Relaxed surfaces of Sn2Pt (Fm-3m)

Miller indices refer to the conventional cell with roughly a = 6.5 Å. A slab's termination, or an adsorbate's site, needn't be the most stable one. Unless it was free, the lattice is the bulk crystal's, which may come from another functional.

A (111) slab (4 Pt and 8 Sn atoms), relaxed in r2SCAN:
12
Lattice="4.5824 0 0 -2.2912 3.9684 0 0 0 27.3752" pbc="T T F"
Sn 2.291 1.323 7.141
Pt 0 0 8.207
Sn 0 2.646 8.956
Sn 0 0 10.907
Pt 0 2.646 11.793
Sn 2.291 1.323 12.768
Sn 0 2.646 14.607
Pt 2.291 1.323 15.582
Sn 0 0 16.468
Sn 2.291 1.323 18.42
Pt 0 0 19.168
Sn 0 2.646 20.234

A (331) slab (10 Pt and 20 Sn atoms), relaxed in r2SCAN:
30
Lattice="4.5824 0 0 2.2912 9.987 0 0 0 28.4038" pbc="T T F"
Sn 2.291 1.601 7.241
Pt 4.582 0.103 7.81
Sn 4.582 8.469 7.812
Sn 4.582 5.339 8.463
Pt 2.291 3.722 9.087
Sn 4.582 2.23 9.405
Sn 2.291 8.915 10.152
Pt 4.582 7.385 10.562
Sn 2.291 5.803 10.803
Sn 2.291 2.642 11.618
Pt 4.582 1.058 11.97
Sn 4.582 9.475 12.371
Sn 4.582 6.303 13.089
Pt 2.291 4.743 13.432
Sn 4.582 3.155 13.838
Sn 2.291 9.986 14.566
Pt 4.582 8.397 14.971
Sn 2.291 6.838 15.315
Sn 2.291 3.666 16.033
Pt 4.582 2.096 16.433
Sn 2.291 0.512 16.785
Sn 4.582 7.338 17.6
Pt 2.291 5.756 17.842
Sn 4.582 4.225 18.252
Sn 4.582 0.924 18.999
Pt 4.582 9.419 19.317
Sn 2.291 7.802 19.941
Pt 4.582 3.051 20.594
Sn 2.291 4.672 20.592
Sn 2.291 1.553 21.163

A (110) slab (7 Pt and 14 Sn atoms), relaxed in r2SCAN:
21
Lattice="4.5824 0 0 0 6.4804 0 0 0 28.0271" pbc="T T F"
Sn 2.291 1.645 7.056
Sn 2.291 4.835 7.056
Pt 0 0 7.384
Sn 0 1.66 9.437
Sn 0 4.82 9.437
Pt 2.291 3.24 9.511
Pt 0 0 11.707
Sn 2.291 1.615 11.738
Sn 2.291 4.865 11.738
Sn 0 1.623 14.014
Pt 2.291 3.24 14.014
Sn 0 4.857 14.014
Pt 0 0 16.32
Sn 2.291 1.615 16.289
Sn 2.291 4.865 16.289
Pt 2.291 3.24 18.516
Sn 0 1.66 18.59
Sn 0 4.82 18.59
Pt 0 0 20.643
Sn 2.291 1.645 20.971
Sn 2.291 4.835 20.971

A (211) slab (10 Pt and 20 Sn atoms), relaxed in r2SCAN:
30
Lattice="4.5824 0 0 0 11.2244 0 0 0 26.1853" pbc="T T F"
Sn 2.291 8.247 7.141
Sn 2.291 2.553 7.244
Pt 2.291 11.049 7.549
Sn 0 4.53 8.179
Sn 0 10.135 8.411
Pt 0 7.321 8.548
Sn 2.291 6.419 9.75
Sn 2.291 0.904 9.929
Pt 2.291 3.675 9.862
Sn 0 2.841 11.095
Sn 0 8.364 11.067
Pt 0 11.173 11.13
Sn 2.291 4.665 12.445
Pt 2.291 7.47 12.404
Sn 2.291 10.252 12.474
Sn 0 0.973 13.711
Sn 0 6.559 13.74
Pt 0 3.754 13.782
Pt 2.291 0.051 15.055
Sn 2.291 2.86 15.118
Sn 2.291 8.383 15.09
Pt 0 7.549 16.323
Sn 0 10.321 16.257
Sn 0 4.805 16.435
Pt 2.291 3.903 17.637
Sn 2.291 1.089 17.775
Sn 2.291 6.695 18.006
Pt 0 0.176 18.636
Sn 0 8.671 18.941
Sn 0 2.978 19.044
